Relaxed structures: amorphous SiO2/HfO2 with an oxide layer of 50% Ho and 50% Zr

Each slab has the added oxide between SiO2 below and HfO2 above. Learned potentials melted, quenched and relaxed it. DFT then relaxed only its middle, for up to 12 steps.

A slab (Hf24Ho4O110Si24Zr4), relaxed in r2SCAN:
166
Lattice="10.5 0 0 0 10.5 0 0 0 29" pbc="T T F"
O 0.84 8.941 5.066
O 9.098 7.178 5.309
O 3.725 9.862 5.33
O 5.346 7.885 5.385
O 6.382 10.398 5.52
O 1.665 0.791 5.633
O 8.989 4.465 5.571
O 8.192 1.866 5.726
O 2.261 3.598 5.798
O 4.191 5.452 5.762
O 6.791 5.821 5.786
Si 9.937 8.491 5.845
Si 2.143 9.735 5.771
O 8.937 9.77 5.935
Si 5.168 9.394 5.953
Si 8.383 5.905 6.055
Si 7.77 0.373 6.234
Si 5.375 6.476 6.184
Si 1.586 2.216 6.395
Si 9.028 3.075 6.423
O 0.037 2.566 6.601
Si 2.922 4.879 6.589
O 1.899 6.135 6.828
O 2.336 8.826 7.132
O 10.449 7.977 7.3
Si 1.474 7.513 7.608
O 5.347 9.317 7.582
O 8.534 5.994 7.681
O 7.542 0.557 7.83
O 2.355 1.893 7.782
O 5.153 6.781 7.781
O 8.458 3.424 7.921
O 3.437 4.273 8.02
Si 5.214 8.133 8.696
Si 2.932 2.97 8.835
Si 8.52 4.809 8.791
O 1.594 7.343 9.194
Si 7.308 10.176 9.212
O 6.711 8.622 9.324
O 10.018 4.87 9.383
O 4.106 2.218 9.68
O 7.312 4.837 9.848
O 4.135 8.061 9.839
O 8.821 10.204 9.839
O 1.803 3.538 9.865
O 6.205 0.524 10.105
Si 0.544 4.356 10.5
Si 4.781 1.108 10.637
Si 1.179 7.346 10.748
O 3.732 10.376 10.916
O 10.4 8.338 11.027
O 1.045 5.779 11.181
Si 3.744 8.786 11.23
Si 9.566 9.776 11.224
O 10.266 3.268 11.416
Si 7.148 5.184 11.448
O 6.117 6.469 11.572
O 2.343 8.089 11.64
O 10.45 0.554 11.856
O 8.565 5.64 11.992
O 5.158 1.666 12.112
O 6.412 3.954 12.221
O 8.379 9.304 12.187
Si 9.758 2.045 12.355
O 4.798 8.504 12.43
O 8.231 1.625 12.482
Si 5.753 7.249 12.945
Si 5.396 3.024 13.072
Ho 6.943 0.032 13.168
Ho 9.018 7.323 13.246
O 4.071 3.711 13.603
O 10.369 2.484 13.841
O 6.936 8.008 13.762
O 0.414 6.251 13.882
O 10.394 9.005 13.954
O 5.323 6.234 14.101
O 6.156 2.232 14.306
Ho 0.447 0.394 14.665
O 5.153 10.35 14.668
O 8.47 5.721 14.807
Zr 10.232 4.531 14.862
Hf 1.235 7.799 14.86
Ho 3.738 5.138 15.189
O 3.158 7.343 15.154
O 2.163 9.766 15.204
Si 5.925 1.097 15.466
O 7.426 0.471 15.601
Hf 6.901 6.624 15.724
O 1.555 4.63 15.827
Zr 3.981 9.118 15.874
O 8.035 8.236 16.134
O 5.595 4.874 16.313
O 0.299 7.599 16.487
O 5.365 7.765 16.536
O 10.095 0.385 16.59
O 5.005 1.452 16.698
O 9.701 4.144 16.687
Hf 8.344 9.792 17.233
Zr 0.726 4.447 17.916
O 7.159 6.285 17.895
O 3.852 9.371 17.861
O 1.817 2.579 17.985
O 7.047 2.689 18.101
O 1.962 6.229 18.109
O 6.508 9.869 18.127
Hf 6.001 4.487 18.209
Hf 0.319 1.101 18.404
Hf 0.428 7.747 18.415
O 1.196 9.7 18.413
Hf 5.637 1.185 18.637
Hf 5.528 8.011 18.591
O 9.046 8.322 18.684
O 8.964 0.726 18.905
O 4.6 3.195 18.937
O 4.743 5.976 18.872
O 10.073 5.909 19.022
O 10.111 3.017 19.122
Zr 8.235 6.493 19.637
O 4.01 0.831 19.735
Hf 8.259 2.546 19.714
Hf 2.879 2.612 19.736
Hf 2.8 9.688 19.681
Hf 3.016 6.315 19.791
O 7.301 4.536 19.982
O 4.092 8.123 20
O 2.036 4.462 20.108
O 1.534 1.006 20.183
O 6.795 7.81 20.163
O 1.601 7.889 20.197
O 6.773 1.237 20.266
O 2.875 2.73 21.864
O 8.124 2.741 21.855
O 2.877 6.236 21.862
O 8.127 6.228 21.855
O 2.873 9.733 21.863
O 8.122 9.729 21.855
O 0.35 2.735 22.05
O 5.601 6.233 22.048
O 0.347 9.735 22.049
O 5.598 2.735 22.05
O 0.353 6.236 22.055
O 5.596 9.735 22.051
Hf 1.467 0.984 22.346
Hf 6.713 0.984 22.338
Hf 1.47 4.484 22.346
Hf 6.721 4.484 22.341
Hf 1.469 7.985 22.348
Hf 6.716 7.984 22.338
Hf 4.135 2.732 23.446
Hf 9.382 2.734 23.439
Hf 4.137 6.232 23.444
Hf 9.382 6.231 23.442
Hf 4.132 9.732 23.447
Hf 9.38 9.732 23.439
O 2.841 0.983 23.817
O 8.09 0.985 23.804
O 2.846 4.485 23.816
O 8.093 4.486 23.817
O 2.844 7.985 23.819
O 8.091 7.981 23.807
O 0.03 0.983 23.868
O 5.283 0.984 23.87
O 0.035 4.482 23.87
O 5.288 4.483 23.868
O 0.032 7.985 23.871
O 5.286 7.982 23.867

A slab (Hf24Ho4O110Si24Zr4), relaxed in r2SCAN:
166
Lattice="10.5 0 0 0 10.5 0 0 0 29" pbc="T T F"
O 9.739 0.756 5.163
O 1.187 9.284 5.293
O 9.006 8.667 5.491
O 8.738 3.546 5.59
O 8.251 6.157 5.574
Si 10.173 9.781 5.749
O 2.245 6.961 5.95
O 3.973 8.956 5.892
O 6.047 0.08 6.008
Si 9.345 2.083 6.074
O 5.645 2.652 6.099
O 3.972 4.904 6.099
O 6.487 8.022 6.161
Si 2.411 8.58 6.164
Si 8.047 7.609 6.288
Si 8.325 4.835 6.511
O 3.032 2.526 6.617
Si 5.438 9.182 6.567
O 0.265 2.458 6.74
Si 4.377 3.445 6.731
Si 6.451 1.424 6.811
O 8.058 1.578 6.934
Si 2.793 5.747 6.878
O 1.712 4.614 7.35
Si 1.647 2.975 7.372
O 6.914 4.845 7.358
O 10.213 9.863 7.37
O 9.506 5.06 7.624
O 2.159 9.079 7.7
O 8.411 7.379 7.897
O 3.34 6.514 8.191
O 5.422 9.258 8.21
O 5.941 1.275 8.344
O 4.755 3.789 8.291
O 0.404 7.352 8.293
Si 0.667 8.96 8.314
Si 9.608 6.411 8.522
Si 6.05 4.673 8.739
O 1.731 2.239 8.801
Si 5.258 0.079 9.169
O 3.786 0.651 9.526
O 7.063 3.666 9.531
O 5.494 5.726 9.773
Ho 3.441 5.192 9.869
O 0.621 9.439 9.876
Si 2.738 1.824 10.021
O 9.523 6.057 10.083
O 3.288 3.171 10.64
O 6.066 10.333 10.56
Si 7.332 3.221 11.031
O 1.814 0.98 11.083
O 7.872 1.721 11.078
Si 1.457 9.921 11.165
O 2.814 8.996 11.256
Si 7.317 0.252 11.507
Si 8.835 5.756 11.502
O 7.495 6.652 11.599
O 8.451 4.201 11.67
O 3.018 6.282 11.722
O 5.157 7.979 11.689
O 8.578 9.793 11.67
O 5.959 3.335 11.928
Si 3.543 7.768 11.956
Si 6.255 7.053 12.486
O 9.808 6.142 12.719
O 0.81 9.749 12.684
O 5.414 5.72 13.036
O 6.793 0.365 13.074
Si 5.579 4.076 13.288
O 3.581 7.877 13.612
Ho 5.021 9.764 13.666
Ho 9.106 10.301 13.685
O 6.617 7.914 13.791
O 4.067 3.808 13.904
O 3.096 0.159 14.054
O 10.224 3.871 14.089
Si 10.357 5.47 14.088
O 1.45 5.801 14.131
Zr 3.334 5.885 14.103
Si 1.587 10.156 14.146
O 6.687 3.889 14.409
O 0.601 0.889 14.592
O 8.617 1.44 15.118
O 1.224 8.912 15.116
O 8.861 8.881 15.283
O 9.731 6.205 15.39
Zr 10.385 2.563 15.561
O 5.596 9.432 15.636
O 5.245 1.897 15.841
Zr 7.075 8.092 15.834
Zr 7.2 2.618 15.855
Hf 3.574 3.016 15.908
O 3.584 5.312 16.006
O 1.631 3.518 16.229
Hf 10.464 7.915 16.339
O 8.873 3.69 16.438
O 6.215 6.428 16.495
O 3.136 1.451 17.341
Ho 5.178 0.191 17.366
O 1.376 6.953 17.373
O 7.239 1.363 17.598
O 10.494 1.609 17.59
O 6.748 3.9 17.611
O 8.765 7.231 17.637
O 7.175 9.323 17.626
O 10.499 9.587 17.564
O 3.886 3.8 17.744
Hf 2.01 5.152 17.687
O 3.352 9.405 17.663
Hf 8.588 5.194 17.809
Hf 5.323 5.369 17.968
Hf 1.702 0.099 18.107
O 0.044 4.649 18.113
Hf 8.836 0.159 18.155
O 3.636 6.309 18.651
O 6.871 6.147 19.012
Hf 7.25 8.087 19.235
Hf 3.462 8.203 19.233
O 5.225 1.454 19.281
Hf 3.537 2.565 19.332
Hf 6.937 2.631 19.297
Hf 0.025 2.882 19.259
O 1.716 1.544 19.533
O 8.831 1.605 19.552
O 1.947 4.087 19.59
O 8.646 4.106 19.61
O 5.337 8.897 19.552
O 1.894 9.36 19.723
O 8.684 9.408 19.726
O 5.303 4.017 19.769
O 0.031 2.868 21.381
O 3.556 2.869 21.384
O 7.044 2.866 21.387
O 0.046 8.119 21.38
O 3.566 8.121 21.377
O 7.056 8.118 21.382
O 0.047 0.147 21.573
O 3.551 0.148 21.571
O 7.05 0.148 21.579
O 0.048 5.394 21.579
O 3.554 5.396 21.58
O 7.05 5.397 21.585
Hf 1.798 4.288 21.864
Hf 5.301 4.283 21.873
Hf 8.796 4.282 21.87
Hf 1.8 9.537 21.857
Hf 5.302 9.533 21.861
Hf 8.797 9.533 21.863
Hf 0.043 1.62 22.965
Hf 3.548 1.619 22.965
Hf 7.046 1.62 22.972
Hf 0.052 6.871 22.966
Hf 3.556 6.874 22.965
Hf 7.054 6.873 22.972
O 1.79 2.918 23.331
O 5.295 2.916 23.35
O 8.789 2.917 23.348
O 1.807 8.171 23.329
O 5.306 8.17 23.34
O 8.802 8.169 23.343
O 1.797 0.479 23.383
O 5.293 0.473 23.388
O 8.798 0.473 23.39
O 1.802 5.732 23.389
O 5.301 5.728 23.397
O 8.805 5.726 23.394

A slab (Hf24Ho4O110Si24Zr4), relaxed in r2SCAN:
166
Lattice="10.5 0 0 0 10.5 0 0 0 29" pbc="T T F"
O 8.508 2.124 5.432
O 8 7.351 5.443
O 0.157 7.94 5.399
O 2.84 7.321 5.482
O 0.565 1.267 5.586
O 5.411 6.386 5.647
O 2.162 9.77 5.596
O 5.884 2.443 5.671
O 3.276 1.653 5.803
O 7.429 4.682 5.8
O 9.048 9.944 5.798
Si 1.643 8.293 5.979
Si 9.2 8.319 6.049
Si 9.534 1 6.065
Si 7.337 3.072 6.105
Si 6.974 6.236 6.118
Si 1.981 0.748 6.212
Si 3.934 6.487 6.341
Si 4.66 1.943 6.621
O 3.195 5.057 6.566
O 4.979 0.571 7.437
O 1.437 8.235 7.576
O 9.583 1.3 7.668
O 7.467 2.858 7.713
O 4.41 3.12 7.71
O 7.012 6.582 7.72
O 9.196 7.953 7.652
O 4.149 7.168 7.783
O 1.915 0.639 7.857
Si 3.121 4.091 7.854
O 1.792 3.168 7.986
O 7.395 0.229 8.283
Si 8.22 1.629 8.472
Si 5.835 0.018 8.69
Si 8.152 7.243 8.68
Si 1.863 1.843 8.949
O 5.425 9.041 9.016
Si 1.521 8.012 9.157
Si 4.238 7.996 9.172
O 3.634 4.655 9.32
O 8.973 6 9.302
O 1.866 6.443 9.479
O 2.897 8.821 9.527
O 0.535 1.898 9.828
O 5.73 1.134 9.929
O 3.133 1.817 9.918
O 7.552 8.036 9.938
O 8.437 1.989 10.004
Ho 5.685 3.475 10.033
O 0.27 8.403 10.041
Si 3.091 5.848 10.346
O 4.373 6.881 10.35
Si 9.832 2.482 10.743
O 9.832 4.061 10.737
O 7.206 4.639 10.668
Si 8.723 5.271 10.76
Si 3.411 1.875 11.547
Si 7.555 8.528 11.509
O 6.553 9.8 11.481
Si 5.859 0.699 11.606
Si 0.136 8.85 11.625
O 0.949 10.257 11.571
O 4.408 3.137 11.716
O 2.735 5.309 11.768
O 9.029 9.12 11.82
O 4.272 0.553 11.963
O 9.021 6.201 11.988
O 9.966 1.834 12.205
O 2.055 2.013 12.345
O 6.564 1.899 12.374
Si 0.814 0.992 12.599
O 7.008 7.633 12.717
O 0.564 7.916 12.821
Si 3.084 5.392 13.383
O 4.666 5.005 13.645
Zr 5.639 3.152 13.833
O 3.125 6.984 13.77
Ho 9.207 7.313 13.841
O 0.831 0.476 14.075
O 2.026 4.515 14.158
Ho 5.4 7.308 14.21
O 8.729 9.463 14.722
O 7.046 3.979 14.844
O 4.666 1.877 14.933
O 5.706 9.371 14.865
O 9.376 5.493 15.107
O 3.023 9.576 15.38
O 7.198 7.145 15.553
Hf 2.344 7.702 15.562
Ho 0.582 4.218 15.659
O 0.383 8.286 15.739
Zr 10.359 10.369 15.652
Zr 4.51 0.143 16.003
O 10.106 1.881 16.092
O 4.244 7.081 16.145
Hf 7.341 9.232 16.112
Zr 7.777 5.301 16.283
O 6.911 0.742 16.405
O 1.298 6.092 16.529
O 1.096 0.161 17.284
O 6.259 4.022 17.328
O 9.01 3.814 17.442
O 9.074 9.215 17.386
O 1.644 3.418 17.496
O 5.655 9.139 17.504
Hf 7.342 2.281 17.59
Hf 0.173 7.395 17.713
O 2.276 8.187 17.742
O 8.883 6.364 17.873
Hf 0.284 1.98 18.018
O 3.763 0.333 18.054
Hf 4.432 7.454 18.075
O 8.864 1.361 18.555
O 6.055 6.44 18.624
O 3.616 5.747 18.701
O 6.106 1.576 18.903
Hf 2.127 9.907 18.934
Hf 2.122 4.532 19.115
Hf 5.508 4.609 19.131
O 0.571 5.921 19.132
Hf 9.256 4.846 19.206
Hf 5.554 10.247 19.236
Hf 9.238 10.036 19.256
O 0.293 8.647 19.486
O 0.608 0.693 19.575
O 0.246 3.442 19.663
O 3.828 3.474 19.709
O 7.428 3.863 19.667
O 3.961 8.826 19.679
O 7.364 9.304 19.661
O 2.121 4.751 21.326
O 5.618 4.758 21.323
O 9.119 4.752 21.321
O 2.122 10 21.325
O 5.619 10.007 21.321
O 9.116 10.003 21.322
O 2.119 2.222 21.517
O 5.618 2.23 21.516
O 9.12 2.225 21.518
O 2.119 7.472 21.519
O 5.619 7.48 21.522
O 9.119 7.475 21.512
Hf 0.37 3.339 21.807
Hf 3.868 3.343 21.807
Hf 7.369 3.344 21.804
Hf 0.369 8.589 21.804
Hf 3.867 8.592 21.809
Hf 7.369 8.594 21.805
Hf 2.118 0.753 22.909
Hf 5.618 0.757 22.906
Hf 9.117 0.754 22.907
Hf 2.118 6.003 22.911
Hf 5.618 6.006 22.91
Hf 9.118 6.005 22.904
O 0.368 1.901 23.336
O 3.868 1.902 23.333
O 7.367 1.904 23.331
O 0.368 4.709 23.278
O 3.87 4.711 23.282
O 7.369 4.711 23.278
O 0.366 7.152 23.333
O 3.866 7.152 23.337
O 7.372 7.154 23.332
O 0.367 9.959 23.276
O 3.87 9.961 23.282
O 7.369 9.961 23.28

A slab (Hf24Ho4O110Si24Zr4), relaxed in r2SCAN:
166
Lattice="10.5 0 0 0 10.5 0 0 0 30" pbc="T T F"
O 2.934 7.616 5.438
O 2.021 5.082 5.592
O 2.283 10.496 5.806
O 10.009 3.853 5.957
O 4.697 5.555 5.996
Si 3.159 6.142 6.122
O 1.854 2.555 6.212
O 7.084 4.106 6.213
Si 2.674 8.983 6.32
Si 1.091 3.98 6.39
O 6.705 0.15 6.571
Si 2.622 1.268 6.79
O 4.266 1.364 6.778
Si 8.585 3.684 6.804
O 9.384 10.019 6.767
Si 6.032 5.204 6.886
O 4.204 9.258 6.898
O 8.49 2.088 7.147
O 6.965 6.523 7.14
Si 5.177 0.056 7.177
O 1.292 8.655 7.152
Si 8.154 0.487 7.298
O 9.471 7.399 7.37
Si 10.236 8.835 7.563
O 2.877 6.383 7.709
O 1.141 4.42 7.957
O 8.774 4.814 7.984
Si 8.352 6.4 8.002
O 2.164 1.002 8.35
O 5.543 4.683 8.36
O 5.476 10.496 8.74
Si 2.068 5.465 8.773
O 8.065 0.122 8.876
O 10.206 9.215 9.144
O 4.074 2.58 9.209
Si 4.588 4.077 9.525
O 8.146 6.842 9.534
Si 2.89 1.581 9.688
O 3.2 4.853 9.711
O 1.167 6.345 9.795
Si 9.216 10.208 9.94
Si 5.244 0.184 10.33
O 9.979 1.102 10.314
O 3.64 0.411 10.497
O 1.796 2.224 10.688
O 6.214 1.294 10.915
O 5.341 4.169 10.939
Si 8.315 6.406 11.084
O 7.723 4.918 11.318
O 8.683 9.543 11.263
Si 0.557 1.493 11.442
Si 0.885 6.663 11.363
O 5.483 9.38 11.357
O 9.808 6.506 11.616
O 4.314 7.002 11.765
O 1.257 8.174 11.761
Ho 7.197 2.85 11.921
O 7.227 7.224 11.984
Zr 5.809 5.715 12.205
O 1.07 0.237 12.316
O 1.631 5.596 12.336
O 10.28 2.589 12.372
Si 4.548 8.459 12.392
Si 1.674 9.317 12.83
O 3.292 9.357 12.783
Ho 7.339 9.591 12.793
O 7.579 1.28 13.332
O 6.177 4.153 13.413
O 5.499 8.217 13.723
Si 2.018 5.145 13.836
Si 10.485 2.93 13.96
O 3.617 5.056 14.034
O 1.416 3.657 14.182
O 1.291 8.969 14.354
O 9.173 3.695 14.519
O 8.459 9.769 14.701
O 8.468 7.026 14.821
O 0.018 1.587 14.862
O 1.283 6.073 14.943
Zr 5.037 4.036 15.124
Zr 8.283 1.476 15.195
O 4.314 2.084 15.282
Si 8.549 8.416 15.583
O 4.694 9.914 15.555
O 6.914 3.163 15.724
O 5.905 5.93 15.664
Hf 5.218 7.922 15.828
Ho 8.132 5.163 15.919
Hf 1.373 7.732 15.913
Si 4.132 0.759 16.184
O 3.336 7.527 16.362
O 9.932 8.452 16.476
O 6.979 0.762 16.557
O 7.204 8.453 16.593
O 2.632 0.69 16.853
O 9.258 1.849 17.017
Ho 0.923 2.063 16.951
O 4.751 3.85 17.188
O 9.587 5.923 17.609
Zr 6.39 2.58 17.661
O 4.856 0.966 17.763
O 5.003 8.681 17.906
O 7.62 4.112 18.01
O 1.365 7.544 18.004
Hf 6.651 9.908 18.071
Hf 9.658 7.843 18.488
O 8.68 9.706 18.482
O 2.458 2.951 18.589
O 0.674 0.643 18.666
Hf 3.3 7.895 18.713
Hf 9.185 1.2 18.876
O 10.246 3.196 18.87
O 4.719 6.266 18.942
Hf 3.199 0.98 19.049
Hf 4.055 4.404 18.984
O 7.177 1.24 19.098
Hf 8.951 4.864 19.257
O 7.974 6.827 19.396
O 2.574 9.655 19.395
O 5.43 3.276 19.701
O 0.007 8.433 20.137
O 6.502 9.116 20.071
Hf 1.188 3.398 20.379
Hf 6.093 7.09 20.438
O 2.764 4.641 20.54
Hf 0.82 10.122 20.583
O 4.553 0.824 20.66
O 3.796 7.833 20.69
O 9.799 1.19 20.829
O 2.088 1.47 20.773
O 7.836 4.214 20.874
O 10.298 4.785 20.881
Hf 6.174 3.463 21.64
O 5.278 5.408 21.609
Hf 6.063 10.276 21.648
O 7.009 1.645 21.994
O 7.612 6.684 21.974
O 5.64 8.071 22.255
O 2.113 9.88 22.253
O 1.748 3.235 22.379
O 1.967 6.495 22.393
O 10.124 9.854 22.377
Hf 3.325 1.243 22.515
Hf 8.963 4.923 22.633
O 10.01 6.713 22.631
Hf 8.93 1.1 22.668
O 4.373 3.062 22.668
Hf 3.267 4.856 22.693
Hf 3.556 8.28 22.702
O 9.619 3.019 22.872
O 4.551 10.204 22.94
Hf 8.626 8.223 23.038
O 7.623 10.016 23.036
O 7.054 4.436 23.413
Hf 6.181 6.3 23.492
O 4.186 6.446 23.753
Hf 0.932 9.953 23.966
Hf 0.756 3.068 24.073
Hf 0.87 6.606 24.092
O 2.144 1.285 24.178
O 2.225 8.331 24.332
O 10.14 1.103 24.36
O 2.136 4.71 24.401
O 10.16 4.894 24.413
O 7.456 7.426 24.443
O 10.198 8.363 24.517

A slab (Hf24Ho4O110Si24Zr4), relaxed in r2SCAN:
166
Lattice="10.5 0 0 0 10.5 0 0 0 29" pbc="T T F"
O 0.076 7.246 5.025
O 2.615 6.814 5.201
O 3.907 4.44 5.606
O 7.717 6.801 5.555
O 5.443 2.107 5.692
O 6.523 4.466 5.743
O 1.752 9.341 5.667
O 5.176 6.732 5.844
Si 1.427 7.761 5.777
O 3.986 0.092 5.852
Si 3.738 6.014 6.034
Si 9.23 7.217 5.955
O 6.92 10.473 6.037
O 9.103 8.836 6.14
Si 5.208 3.607 6.169
Si 6.545 5.991 6.311
Si 5.449 0.635 6.371
Si 2.524 10.424 6.599
O 1.488 1.186 6.825
Si 8.323 10.082 6.808
O 9.348 0.839 7.01
O 10.342 3.313 7.039
O 9.539 5.99 6.999
O 1.266 7.563 7.394
Si 0.108 1.765 7.519
O 3.376 6.123 7.619
O 5.057 3.62 7.785
Si 10.142 4.735 7.819
O 5.37 0.556 7.991
O 6.45 5.825 7.961
O 2.964 9.984 8.118
O 7.96 9.428 8.235
O 1.083 5.178 8.43
Si 2.001 6.512 8.39
Si 5.653 4.68 8.849
Si 4.172 0.146 8.996
O 0.229 1.77 9.129
O 9.241 4.689 9.198
O 6.676 3.9 9.814
O 4.528 5.348 9.799
O 4.756 9.288 9.814
Si 8.181 9.691 9.785
O 2.114 7.148 9.865
O 7.595 0.688 10.126
O 3.729 1.17 10.134
O 9.641 9.479 10.38
O 7.22 8.684 10.636
Si 0.287 2.176 10.678
Si 9.719 4.899 10.743
O 0.354 3.767 10.975
Si 5.675 8.951 11.122
O 3.401 3.406 11.159
O 0.046 6.247 11.154
Si 4.09 4.84 11.271
Si 6.861 3.963 11.41
Si 1.65 6.681 11.354
O 1.534 1.542 11.47
O 9.449 1.83 11.519
Si 3.15 1.859 11.491
Si 7.899 1.202 11.627
O 8.325 4.749 11.672
O 2.866 5.723 11.849
O 6.949 2.465 11.973
O 5.534 4.666 12.062
O 5.526 7.639 12.129
O 5.469 10.242 12.062
Ho 9.427 8.872 12.403
O 1.538 7.8 12.522
O 8.105 0.164 12.806
O 3.7 1.593 12.98
O 8.044 7.376 13.259
Si 6.41 7.488 13.563
O 0.036 10.163 13.662
Ho 10.06 1.878 13.853
Zr 4.697 10.245 13.905
O 10.371 5.211 13.957
Si 2.333 7.931 14.027
O 2.864 9.461 14.084
Hf 8.401 5.309 14.26
O 3.54 6.966 14.346
O 8.199 3.308 14.41
O 6.294 6.093 14.402
O 5.947 8.76 14.461
O 1.518 2.281 14.736
Zr 3.541 2.737 14.956
O 1.094 7.673 15.115
O 5.068 1.19 15.198
O 5.19 3.785 15.538
O 2.563 4.705 15.478
Zr 0.206 9.641 15.574
O 9.842 1.172 15.778
Hf 0.664 5.507 15.782
Ho 4.519 5.789 15.838
Ho 6.91 2.372 15.95
O 8.938 5.729 16.031
O 9.156 9.183 16.611
Hf 0.974 2.117 16.75
O 10.492 3.826 16.734
O 1.63 10.444 16.665
O 3.11 2.407 16.897
O 7.614 3.351 17.663
O 0.247 6.169 17.814
O 7.147 0.799 17.867
Hf 8.873 4.942 18.033
O 3.824 5.413 18.037
O 7.228 6.031 18.024
O 0.053 1.048 18.242
O 3.853 10.41 18.205
Hf 8.972 10.083 18.382
Hf 3.585 3.482 18.52
Zr 1.968 10.029 18.677
Hf 5.682 10.019 18.696
O 1.641 3.114 18.898
O 5.337 2.956 19.146
O 2.338 8.082 19.072
O 5.192 8.07 19.06
O 7.546 8.926 19.105
O 10.483 8.972 19.109
Hf 7.206 2.253 19.509
O 9.066 3.476 19.64
Hf 0.455 7.07 19.577
Hf 7.03 7.056 19.646
Hf 3.76 6.742 19.664
Hf 0.134 2.215 19.88
O 9.033 6.214 19.946
O 8.882 0.872 20.121
O 5.842 0.621 20.215
O 1.74 0.7 20.232
O 1.984 5.834 20.221
O 5.492 5.849 20.266
O 3.727 1.939 21.85
O 7.234 1.934 21.848
O 0.24 7.186 21.831
O 3.723 7.187 21.833
O 7.233 7.181 21.829
O 0.237 1.939 21.851
O 0.235 4.657 22.043
O 3.735 4.658 22.043
O 7.235 4.652 22.034
O 0.238 9.911 22.033
O 3.733 9.911 22.033
O 7.235 9.907 22.027
Hf 1.985 0.53 22.331
Hf 5.485 0.525 22.326
Hf 8.986 0.524 22.326
Hf 1.985 5.774 22.322
Hf 5.486 5.769 22.317
Hf 8.985 5.768 22.317
Hf 0.235 3.187 23.438
Hf 3.735 3.188 23.437
Hf 7.235 3.185 23.434
Hf 0.237 8.434 23.418
Hf 3.733 8.436 23.419
Hf 7.235 8.433 23.413
O 1.984 1.892 23.813
O 5.485 1.889 23.803
O 8.985 1.887 23.806
O 1.984 7.142 23.797
O 5.483 7.14 23.784
O 8.986 7.137 23.785
O 1.985 9.584 23.85
O 5.487 9.58 23.845
O 8.984 9.578 23.843
O 1.985 4.337 23.856
O 5.488 4.334 23.856
O 8.981 4.332 23.855
